Relaxed structures from a DFT study of the coincidence interface of Ir(111) with Ta-terminated WC-type TaN(0001)

They can include metastable forms and reference structures, such as a clean host or a free molecule. Learned potentials proposed many of the starting structures, and made any amorphous part.

A periodic cell (Ir96N39Ta52), relaxed in r2SCAN with the first 42 atoms held:
187
Lattice="10.8748 0 0 -5.4374 9.4178 0 -5.4374 3.1393 24.319" pbc="T T T"
Ir 5.793 0.178 1.146
Ir 8.562 0.388 1.122
Ir 4.374 2.459 1.122
Ir 7.066 2.633 1.066
Ir -1.046 2.757 1.146
Ir 0.314 4.999 1.15
Ir 2.955 5.02 1.15
Ir 5.577 4.963 1.146
Ir -2.613 5.051 1.122
Ir 1.617 7.297 1.15
Ir 1.743 2.633 1.201
Ir -1.147 7.242 1.201
Ir 4.29 7.44 1.201
Ir 0.358 0.349 1.337
Ir -3.914 7.383 1.337
Ir -2.432 9.584 1.337
N 1.629 5.772 21.744
N 0.795 2.906 21.761
N 3.692 3.578 21.766
N -4.267 4.311 21.805
N -1.303 5.082 21.766
N -6.347 6.483 21.761
N -3.405 7.22 21.797
N -0.436 7.927 21.761
N 2.497 8.656 21.766
N -5.475 9.407 21.797
N -2.546 10.107 21.797
N 0.405 10.815 21.805
N -7.564 11.608 21.805
Ta 0.355 4.65 23.222
Ta 3.238 5.23 23.222
Ta -4.751 5.973 23.249
Ta -1.693 6.805 23.249
Ta 1.294 7.437 23.222
Ta -6.691 8.132 23.249
Ta -3.809 8.911 23.233
Ta -0.793 9.564 23.249
Ta -5.882 11.197 23.249
Ta -3.042 11.797 23.249
Ta 5.283 3.019 23.252
Ta -2.583 3.984 23.252
Ta -8.689 10.313 23.252
Ir 5.733 1.826 3.437
Ir 8.431 1.881 3.437
Ir -1.118 4.219 3.442
Ir 1.651 4.201 3.43
Ir 4.347 4.169 3.442
Ir 7.035 4.191 3.437
Ir 0.257 6.539 3.43
Ir 2.979 6.576 3.43
Ir 1.658 8.927 3.442
Ir 3.028 1.807 3.473
Ir 0.285 1.9 3.478
Ir -2.504 6.543 3.473
Ir 5.654 6.544 3.478
Ir -3.809 8.911 3.543
Ir -1.053 8.872 3.478
Ir 4.363 8.966 3.473
Ir 1.629 5.772 5.648
Ir 4.363 1.049 5.67
Ir -1.085 1.083 5.67
Ir 1.631 1.075 5.697
Ir 7.079 1.058 5.653
Ir -2.451 3.431 5.653
Ir 0.273 3.44 5.662
Ir 2.984 3.419 5.664
Ir 5.696 3.41 5.653
Ir -3.828 5.766 5.67
Ir -1.086 5.775 5.664
Ir 4.326 5.764 5.662
Ir -5.18 8.123 5.697
Ir -2.44 8.118 5.697
Ir 0.287 8.112 5.662
Ir 2.989 8.122 5.664
Ir 7.066 2.633 7.848
Ir -1.091 2.627 7.871
Ir 1.616 2.648 7.894
Ir 4.329 2.65 7.868
Ir -2.425 4.994 7.868
Ir 0.279 4.989 7.904
Ir 2.982 4.994 7.904
Ir 5.712 4.989 7.871
Ir -3.799 7.338 7.89
Ir -1.07 7.345 7.894
Ir 1.626 7.332 7.904
Ir 4.34 7.323 7.894
Ir -5.176 9.689 7.89
Ir -2.451 9.706 7.89
Ir 0.265 9.7 7.871
Ir 2.982 9.671 7.868
Ir -2.462 1.799 10.04
Ir 5.671 1.884 10.04
Ir -3.759 4.216 10.04
Ir 0.251 1.808 10.109
Ir 2.959 1.861 10.087
Ir -1.061 4.17 10.091
Ir 1.641 4.199 10.136
Ir 4.361 4.244 10.091
Ir 0.261 6.548 10.136
Ir -5.124 6.56 10.109
Ir -2.423 6.575 10.087
Ir 2.985 6.569 10.136
Ir -6.524 8.879 10.087
Ir -3.809 8.911 10.091
Ir -1.115 8.947 10.109
Ir 1.586 8.902 10.091
Ir -2.417 3.322 12.216
Ir 5.774 3.493 12.216
Ir 1.53 10.501 12.216
Ir -3.692 5.743 12.347
Ir -6.611 10.394 12.347
Ir -1.123 10.597 12.347
Ir 0.338 3.357 12.403
Ir 3.082 3.528 12.427
Ir -1.041 5.635 12.427
Ir 4.366 5.861 12.403
Ir -5.134 8.103 12.399
Ir 0.183 8.098 12.403
Ir -2.446 8.168 12.399
Ir 2.846 8.153 12.427
Ir -3.846 10.463 12.399
Ir 1.629 5.772 12.528
Ta 2.399 2.372 14.633
Ta 5.289 3.021 14.625
Ta -2.583 3.978 14.625
Ta -4.742 5.974 14.628
Ta -1.701 6.805 14.633
Ta -6.686 8.139 14.633
Ta -3.809 8.911 14.625
Ta -0.798 9.572 14.628
Ta 2.181 10.317 14.625
Ta -5.886 11.188 14.628
Ta 0.347 4.649 14.666
Ta 3.242 5.223 14.666
Ta 1.298 7.444 14.666
N -2.121 2.186 16.077
N 0.796 2.903 16.119
N 3.695 3.577 16.116
N -4.265 4.317 16.077
N -1.305 5.08 16.116
N 1.629 5.772 16.138
N 4.53 6.485 16.119
N -3.406 7.222 16.077
N -0.439 7.928 16.119
N 2.497 8.659 16.116
N -5.473 9.407 16.077
N -2.547 10.105 16.077
N 0.398 10.813 16.077
Ta 2.468 2.384 17.507
Ta 5.392 3.104 17.501
Ta -2.563 3.847 17.501
Ta 0.37 4.57 17.519
Ta 3.299 5.282 17.519
Ta -4.658 6.009 17.504
Ta -1.725 6.74 17.507
Ta 1.218 7.463 17.519
Ta -6.731 8.193 17.507
Ta -3.809 8.911 17.497
Ta -0.871 9.627 17.504
Ta 2.058 10.365 17.501
Ta -5.897 11.097 17.504
N 0.793 2.873 18.94
N 3.724 3.583 18.94
N -4.235 4.318 18.94
N -1.314 5.052 18.94
N 1.629 5.772 18.941
N -6.318 6.498 18.94
N -3.399 7.22 18.938
N -0.464 7.945 18.94
N 2.477 8.681 18.94
N -5.478 9.402 18.938
N -2.549 10.112 18.938
N 0.383 10.838 18.94
N -7.573 11.577 18.94
Ta 5.392 3.103 20.379
Ta -2.564 3.848 20.379
Ta 0.369 4.571 20.364
Ta 3.299 5.282 20.364
Ta -4.657 6.009 20.375
Ta -1.725 6.74 20.373
Ta 1.219 7.463 20.364
Ta -6.73 8.193 20.373
Ta -3.809 8.911 20.375
Ta -0.871 9.627 20.375
Ta -8.816 10.365 20.379
Ta -5.898 11.097 20.375
Ta -2.97 11.801 20.373

A periodic cell (Ir95N39Ta52), relaxed in r2SCAN with the first 42 atoms held:
186
Lattice="10.8748 0 0 -5.4374 9.4178 0 -5.4374 3.1393 24.319" pbc="T T T"
Ir 5.793 0.177 1.146
Ir 8.562 0.387 1.122
Ir 4.374 2.458 1.122
Ir 7.066 2.632 1.066
Ir -1.046 2.756 1.146
Ir -2.613 5.05 1.122
Ir 0.314 4.998 1.15
Ir 2.955 5.019 1.15
Ir 5.577 4.962 1.146
Ir 1.617 7.296 1.15
Ir 1.743 2.632 1.201
Ir -1.147 7.241 1.201
Ir 4.29 7.439 1.201
Ir 0.358 0.348 1.337
Ir -3.914 7.382 1.337
Ir -2.432 9.583 1.337
N 1.629 5.771 21.744
N 0.795 2.905 21.761
N 3.692 3.577 21.766
N -4.267 4.31 21.805
N -1.303 5.081 21.766
N -6.347 6.482 21.761
N -3.405 7.219 21.797
N -0.437 7.926 21.761
N 2.497 8.655 21.766
N -5.475 9.406 21.797
N -2.546 10.105 21.797
N 0.405 10.814 21.805
N -7.564 11.607 21.805
Ta 0.355 4.648 23.222
Ta 3.238 5.229 23.222
Ta -4.751 5.972 23.249
Ta -1.693 6.804 23.249
Ta 1.294 7.435 23.222
Ta -6.691 8.131 23.249
Ta -3.809 8.91 23.233
Ta -0.793 9.563 23.249
Ta -5.882 11.196 23.249
Ta -3.043 11.796 23.249
Ta 5.283 3.018 23.252
Ta -2.583 3.983 23.252
Ta -8.689 10.312 23.252
Ir 5.756 1.819 3.442
Ir 8.455 1.874 3.444
Ir 1.676 4.194 3.44
Ir 7.061 4.182 3.444
Ir 0.279 6.532 3.442
Ir 3 6.566 3.441
Ir 1.679 8.922 3.446
Ir 3.05 1.803 3.48
Ir 0.311 1.895 3.488
Ir -1.09 4.212 3.456
Ir 4.371 4.161 3.453
Ir -2.483 6.536 3.478
Ir 5.676 6.534 3.485
Ir -3.787 8.905 3.546
Ir -1.032 8.866 3.48
Ir 4.384 8.957 3.478
Ir 4.401 1.039 5.676
Ir 7.114 1.047 5.666
Ir -1.049 1.072 5.674
Ir 1.672 1.064 5.704
Ir -2.415 3.421 5.66
Ir 0.309 3.425 5.686
Ir 3.031 3.403 5.69
Ir 5.737 3.397 5.662
Ir -3.793 5.755 5.682
Ir -1.054 5.766 5.678
Ir 1.665 5.768 5.679
Ir 4.363 5.751 5.674
Ir -5.144 8.113 5.705
Ir -2.407 8.109 5.704
Ir 0.32 8.105 5.667
Ir 3.025 8.114 5.669
Ir -1.044 2.614 7.887
Ir 1.67 2.634 7.908
Ir 4.398 2.628 7.908
Ir 7.121 2.617 7.868
Ir -2.376 4.978 7.888
Ir 0.332 4.979 7.917
Ir 3.037 4.973 7.92
Ir 5.763 4.967 7.893
Ir -3.753 7.325 7.899
Ir -1.023 7.338 7.908
Ir 1.673 7.326 7.922
Ir 4.386 7.307 7.906
Ir -5.129 9.678 7.9
Ir -2.398 9.697 7.903
Ir 0.32 9.693 7.89
Ir 3.028 9.662 7.879
Ir -2.398 1.777 10.075
Ir 0.317 1.793 10.122
Ir 3.038 1.842 10.112
Ir 5.789 1.843 10.12
Ir -3.688 4.174 10.078
Ir -1 4.158 10.102
Ir 1.705 4.183 10.146
Ir 4.439 4.214 10.127
Ir -5.069 6.539 10.114
Ir 3.043 6.549 10.143
Ir -2.371 6.563 10.099
Ir -6.486 8.865 10.096
Ir -3.751 8.893 10.095
Ir -1.039 8.947 10.13
Ir 1.641 8.914 10.125
Ir 0.314 6.544 10.152
Ir -2.33 3.268 12.247
Ir 5.877 3.451 12.269
Ir -6.543 10.365 12.314
Ir 0.417 3.333 12.427
Ir -0.984 5.633 12.42
Ir -3.62 5.726 12.371
Ir 4.432 5.821 12.403
Ir -5.085 8.083 12.406
Ir 0.27 8.112 12.375
Ir 2.922 8.143 12.368
Ir -2.377 8.159 12.405
Ir -3.756 10.452 12.395
Ir -0.996 10.585 12.367
Ir 3.162 3.501 12.455
Ir 1.68 5.757 12.516
Ta 2.056 10.37 14.44
Ta 2.338 2.382 14.639
Ta 5.216 3.033 14.636
Ta -2.651 3.956 14.624
Ta -4.768 5.991 14.624
Ta -1.741 6.789 14.631
Ta 1.287 7.456 14.645
Ta -6.728 8.19 14.616
Ta -3.842 8.92 14.623
Ta -0.858 9.557 14.635
Ta -5.962 11.217 14.617
Ta 0.323 4.658 14.662
Ta 3.227 5.236 14.667
N -2.193 2.179 16.024
N 0.752 2.91 16.115
N 3.648 3.59 16.126
N -4.313 4.325 16.079
N -1.347 5.076 16.108
N 1.6 5.781 16.131
N 4.502 6.506 16.106
N -3.437 7.227 16.071
N -0.473 7.927 16.111
N 2.464 8.702 16.053
N -5.513 9.429 16.066
N -2.59 10.115 16.082
N 0.331 10.823 16.056
Ta 2.021 10.374 17.446
Ta 2.432 2.391 17.508
Ta 5.356 3.111 17.499
Ta -2.601 3.849 17.492
Ta 0.338 4.576 17.514
Ta 3.269 5.295 17.515
Ta -4.688 6.019 17.499
Ta -1.753 6.741 17.502
Ta 1.19 7.474 17.503
Ta -6.762 8.209 17.489
Ta -3.839 8.92 17.494
Ta -0.903 9.63 17.499
Ta -5.934 11.103 17.491
N 0.768 2.877 18.936
N 3.701 3.59 18.94
N -4.257 4.322 18.936
N -1.336 5.054 18.935
N 1.607 5.779 18.935
N -6.339 6.507 18.934
N -3.419 7.225 18.935
N -0.482 7.947 18.934
N 2.453 8.693 18.918
N -5.502 9.409 18.931
N -2.57 10.116 18.936
N 0.366 10.84 18.926
N -7.602 11.576 18.921
Ta 5.381 3.104 20.377
Ta -2.576 3.848 20.374
Ta 0.358 4.573 20.362
Ta 3.288 5.285 20.362
Ta -4.668 6.011 20.372
Ta -1.735 6.741 20.37
Ta 1.209 7.466 20.357
Ta -6.742 8.196 20.365
Ta -3.82 8.913 20.373
Ta -0.881 9.629 20.371
Ta -8.829 10.366 20.365
Ta -5.911 11.099 20.369
Ta -2.981 11.803 20.372

A periodic cell (Ir95N39Ta52), relaxed in r2SCAN with the first 42 atoms held:
186
Lattice="10.8748 0 0 -5.4374 9.4178 0 -5.4374 3.1393 24.319" pbc="T T T"
Ir 5.793 0.177 1.146
Ir 8.562 0.387 1.122
Ir 4.374 2.458 1.122
Ir 7.066 2.632 1.066
Ir -1.046 2.756 1.146
Ir -2.613 5.05 1.122
Ir 0.314 4.998 1.15
Ir 2.955 5.019 1.15
Ir 5.577 4.962 1.146
Ir 1.617 7.296 1.15
Ir 1.743 2.632 1.201
Ir -1.147 7.241 1.201
Ir 4.29 7.439 1.201
Ir 0.358 0.348 1.337
Ir -3.914 7.382 1.337
Ir -2.432 9.583 1.337
N 1.629 5.771 21.744
N 0.795 2.905 21.761
N 3.692 3.577 21.766
N -4.267 4.31 21.805
N -1.303 5.081 21.766
N -6.347 6.482 21.761
N -3.405 7.219 21.797
N -0.437 7.926 21.761
N 2.497 8.655 21.766
N -5.475 9.406 21.797
N -2.546 10.105 21.797
N 0.405 10.814 21.805
N -7.564 11.607 21.805
Ta 0.355 4.648 23.222
Ta 3.238 5.229 23.222
Ta -4.751 5.972 23.249
Ta -1.693 6.804 23.249
Ta 1.294 7.435 23.222
Ta -6.691 8.131 23.249
Ta -3.809 8.91 23.233
Ta -0.793 9.563 23.249
Ta -5.882 11.196 23.249
Ta -3.043 11.796 23.249
Ta 5.283 3.018 23.252
Ta -2.583 3.983 23.252
Ta -8.689 10.312 23.252
Ir 5.737 1.819 3.447
Ir 8.435 1.874 3.438
Ir 1.664 4.188 3.445
Ir 4.354 4.161 3.445
Ir 7.039 4.183 3.441
Ir 0.262 6.538 3.446
Ir 2.984 6.57 3.433
Ir 1.661 8.921 3.444
Ir 3.034 1.8 3.475
Ir 0.291 1.891 3.481
Ir -1.118 4.209 3.459
Ir -2.503 6.537 3.475
Ir 5.66 6.536 3.481
Ir -3.804 8.906 3.545
Ir -1.049 8.865 3.481
Ir 4.367 8.958 3.475
Ir 1.637 5.76 5.649
Ir 4.375 1.042 5.682
Ir 7.081 1.05 5.661
Ir -1.079 1.074 5.673
Ir 1.643 1.065 5.703
Ir -2.447 3.418 5.663
Ir 0.283 3.429 5.663
Ir 2.998 3.405 5.681
Ir 5.703 3.391 5.665
Ir 4.334 5.749 5.668
Ir -3.824 5.753 5.677
Ir -1.08 5.765 5.668
Ir -5.172 8.114 5.701
Ir -2.433 8.111 5.704
Ir 0.29 8.105 5.675
Ir 2.994 8.113 5.668
Ir -1.085 2.619 7.87
Ir 1.634 2.636 7.9
Ir 4.371 2.616 7.934
Ir 7.066 2.615 7.883
Ir -2.418 4.978 7.873
Ir 0.288 4.975 7.908
Ir 2.994 4.972 7.909
Ir 5.718 4.956 7.882
Ir -3.791 7.325 7.896
Ir -1.059 7.335 7.898
Ir 1.632 7.318 7.902
Ir 4.35 7.307 7.9
Ir -5.165 9.676 7.893
Ir -2.423 9.703 7.907
Ir 0.282 9.704 7.912
Ir 2.978 9.665 7.872
Ir -2.442 1.785 10.024
Ir -3.755 4.206 10.041
Ir 0.258 1.793 10.107
Ir 2.956 1.834 10.093
Ir -1.059 4.148 10.097
Ir 1.654 4.179 10.133
Ir 4.371 4.212 10.09
Ir -5.115 6.535 10.117
Ir 0.265 6.533 10.134
Ir 3.005 6.541 10.139
Ir -2.416 6.562 10.097
Ir -6.52 8.861 10.093
Ir -3.799 8.899 10.102
Ir -1.097 8.94 10.108
Ir 1.61 8.869 10.077
Ir 5.76 3.389 12.126
Ir 1.458 10.53 12.083
Ir -2.445 3.294 12.217
Ir -6.601 10.382 12.34
Ir -1.075 10.587 12.282
Ir 0.343 3.348 12.403
Ir 3.102 3.51 12.422
Ir -1.049 5.624 12.427
Ir -3.71 5.717 12.366
Ir 4.367 5.865 12.425
Ir -5.125 8.091 12.391
Ir 0.195 8.113 12.372
Ir 2.853 8.149 12.425
Ir -2.444 8.151 12.411
Ir -3.852 10.45 12.408
Ir 1.63 5.765 12.514
Ta 2.167 10.323 14.538
Ta 2.393 2.384 14.629
Ta 5.286 3.053 14.59
Ta -2.572 3.988 14.619
Ta -4.734 6.009 14.635
Ta -1.707 6.811 14.631
Ta -6.699 8.154 14.627
Ta -3.819 8.923 14.627
Ta -0.837 9.597 14.607
Ta -5.902 11.191 14.624
Ta 0.343 4.652 14.662
Ta 3.234 5.231 14.662
Ta 1.281 7.453 14.654
N 0.378 10.832 16.048
N -2.136 2.185 16.054
N 0.789 2.908 16.114
N 3.691 3.587 16.106
N -4.265 4.333 16.064
N -1.309 5.089 16.114
N 1.621 5.782 16.133
N 4.522 6.498 16.116
N -3.409 7.231 16.079
N -0.446 7.945 16.105
N 2.485 8.681 16.09
N -5.483 9.419 16.073
N -2.557 10.116 16.075
Ta 2.462 2.392 17.503
Ta 5.387 3.113 17.485
Ta -2.569 3.852 17.493
Ta 0.365 4.578 17.515
Ta 3.294 5.292 17.514
Ta -4.663 6.018 17.503
Ta -1.728 6.749 17.504
Ta 1.212 7.475 17.509
Ta -6.74 8.203 17.5
Ta -3.814 8.92 17.496
Ta -0.876 9.638 17.492
Ta 2.048 10.376 17.473
Ta -5.905 11.103 17.498
N 0.788 2.878 18.937
N 3.722 3.589 18.935
N -4.24 4.322 18.934
N -1.317 5.057 18.937
N 1.625 5.779 18.937
N -6.323 6.504 18.937
N -3.402 7.226 18.936
N -0.466 7.952 18.934
N 2.47 8.689 18.93
N -5.484 9.408 18.935
N -2.552 10.118 18.935
N 0.379 10.845 18.927
N -7.58 11.58 18.93
Ta 5.39 3.105 20.374
Ta -2.566 3.849 20.375
Ta 0.367 4.573 20.362
Ta 3.297 5.284 20.361
Ta -4.659 6.011 20.373
Ta -1.727 6.742 20.371
Ta 1.217 7.466 20.36
Ta -6.733 8.195 20.369
Ta -3.81 8.913 20.374
Ta -0.872 9.63 20.37
Ta -8.819 10.367 20.371
Ta -5.901 11.099 20.372
Ta -2.972 11.803 20.37

A periodic cell (Ir95N39Ta52), relaxed in r2SCAN with the first 42 atoms held:
186
Lattice="10.8748 0 0 -5.4374 9.4178 0 -5.4374 3.1393 24.319" pbc="T T T"
Ir 5.793 0.177 1.146
Ir 8.562 0.387 1.122
Ir 4.374 2.458 1.122
Ir 7.066 2.632 1.066
Ir -1.046 2.756 1.146
Ir -2.613 5.05 1.122
Ir 0.314 4.998 1.15
Ir 2.955 5.019 1.15
Ir 5.577 4.962 1.146
Ir 1.617 7.296 1.15
Ir 1.743 2.632 1.201
Ir -1.147 7.241 1.201
Ir 4.29 7.439 1.201
Ir 0.358 0.348 1.337
Ir -3.914 7.382 1.337
Ir -2.432 9.583 1.337
N 1.629 5.771 21.744
N 0.795 2.905 21.761
N 3.692 3.577 21.766
N -4.267 4.31 21.805
N -1.303 5.081 21.766
N -6.347 6.482 21.761
N -3.405 7.219 21.797
N -0.437 7.926 21.761
N 2.497 8.655 21.766
N -5.475 9.406 21.797
N -2.546 10.105 21.797
N 0.405 10.814 21.805
N -7.564 11.607 21.805
Ta 0.355 4.648 23.222
Ta 3.238 5.229 23.222
Ta -4.751 5.972 23.249
Ta -1.693 6.804 23.249
Ta 1.294 7.435 23.222
Ta -6.691 8.131 23.249
Ta -3.809 8.91 23.233
Ta -0.793 9.563 23.249
Ta -5.882 11.196 23.249
Ta -3.043 11.796 23.249
Ta 5.283 3.018 23.252
Ta -2.583 3.983 23.252
Ta -8.689 10.312 23.252
Ir 5.75 1.811 3.437
Ir 8.448 1.868 3.438
Ir -1.103 4.207 3.448
Ir 1.663 4.2 3.443
Ir 4.365 4.154 3.443
Ir 7.052 4.176 3.441
Ir 0.269 6.526 3.434
Ir 2.994 6.562 3.432
Ir 1.672 8.912 3.448
Ir 3.049 1.788 3.487
Ir 0.297 1.883 3.494
Ir -2.49 6.529 3.475
Ir 5.669 6.528 3.481
Ir -3.794 8.895 3.545
Ir -1.039 8.856 3.478
Ir 4.378 8.952 3.476
Ir 4.389 1.026 5.677
Ir 7.103 1.03 5.657
Ir -1.06 1.062 5.676
Ir 1.66 1.054 5.701
Ir -2.426 3.408 5.659
Ir 0.301 3.424 5.666
Ir 3.009 3.398 5.661
Ir 5.722 3.385 5.658
Ir -3.804 5.744 5.677
Ir 4.348 5.742 5.669
Ir -1.061 5.757 5.674
Ir 1.653 5.757 5.669
Ir -5.157 8.099 5.704
Ir -2.414 8.096 5.704
Ir 0.314 8.095 5.671
Ir 3.009 8.103 5.672
Ir -1.057 2.599 7.871
Ir 1.649 2.622 7.903
Ir 4.367 2.614 7.872
Ir 7.104 2.59 7.855
Ir -2.39 4.97 7.88
Ir 0.315 4.968 7.915
Ir 3.013 4.964 7.908
Ir 5.747 4.958 7.879
Ir -3.764 7.312 7.894
Ir -1.017 7.327 7.915
Ir 4.355 7.3 7.904
Ir 3.007 9.645 7.885
Ir -5.146 9.668 7.888
Ir -2.413 9.68 7.895
Ir 0.317 9.665 7.906
Ir 1.662 7.334 7.959
Ir -2.416 1.754 10.026
Ir 5.719 1.854 10.028
Ir 0.291 1.77 10.111
Ir 3.01 1.828 10.095
Ir -1.027 4.135 10.105
Ir -3.713 4.167 10.058
Ir 1.68 4.174 10.134
Ir 4.413 4.2 10.105
Ir -5.086 6.516 10.109
Ir -2.387 6.546 10.105
Ir 3.039 6.52 10.129
Ir -6.487 8.83 10.073
Ir -3.772 8.875 10.093
Ir -1.062 8.913 10.109
Ir 0.296 6.52 10.152
Ir 1.595 10.264 12.043
Ir 5.84 3.399 12.236
Ir -2.366 3.222 12.262
Ir 2.873 8.079 12.291
Ir -6.591 10.305 12.321
Ir -1.037 10.533 12.328
Ir 0.391 3.311 12.423
Ir 3.12 3.467 12.425
Ir -3.662 5.689 12.359
Ir 4.43 5.767 12.397
Ir -5.101 8.043 12.409
Ir 0.207 8.044 12.397
Ir -2.419 8.122 12.397
Ir -3.804 10.419 12.393
Ir -1.031 5.564 12.457
Ir 1.649 5.732 12.51
Ta 2.091 10.418 14.549
Ta 2.349 2.383 14.632
Ta 5.227 3.061 14.626
Ta -2.615 3.997 14.627
Ta -4.76 6.009 14.625
Ta -1.712 6.815 14.628
Ta -6.754 8.175 14.58
Ta -3.846 8.921 14.622
Ta -0.857 9.592 14.637
Ta -5.949 11.217 14.611
Ta 0.331 4.655 14.666
Ta 3.227 5.24 14.661
Ta 1.283 7.46 14.65
N -2.16 2.21 16.065
N 0.761 2.913 16.114
N 3.656 3.597 16.122
N -4.296 4.341 16.076
N -1.331 5.091 16.115
N 1.605 5.789 16.131
N 4.504 6.51 16.101
N -3.429 7.238 16.072
N -0.458 7.941 16.111
N 2.465 8.705 16.083
N -5.509 9.425 16.055
N -2.581 10.119 16.081
N 0.352 10.843 16.068
Ta 2.44 2.396 17.507
Ta 5.365 3.121 17.5
Ta -2.588 3.862 17.499
Ta 0.347 4.583 17.516
Ta 3.275 5.3 17.514
Ta -4.68 6.027 17.498
Ta -1.743 6.753 17.504
Ta 1.199 7.482 17.508
Ta -6.757 8.212 17.486
Ta -3.832 8.924 17.492
Ta -0.894 9.641 17.502
Ta 2.033 10.383 17.478
Ta -5.924 11.109 17.493
N 0.775 2.881 18.937
N 3.706 3.594 18.939
N -4.252 4.329 18.938
N -1.329 5.061 18.938
N 1.614 5.784 18.937
N -6.334 6.511 18.933
N -3.414 7.23 18.935
N -0.477 7.955 18.936
N 2.461 8.694 18.928
N -5.496 9.411 18.93
N -2.565 10.121 18.937
N 0.368 10.848 18.934
N -7.591 11.585 18.933
Ta 5.383 3.108 20.378
Ta -2.573 3.851 20.378
Ta 0.361 4.575 20.363
Ta 3.291 5.287 20.361
Ta -4.665 6.014 20.372
Ta -1.732 6.744 20.371
Ta 1.212 7.469 20.359
Ta -6.739 8.198 20.365
Ta -3.817 8.915 20.373
Ta -0.878 9.632 20.373
Ta -8.825 10.37 20.373
Ta -5.907 11.101 20.371
Ta -2.979 11.805 20.372
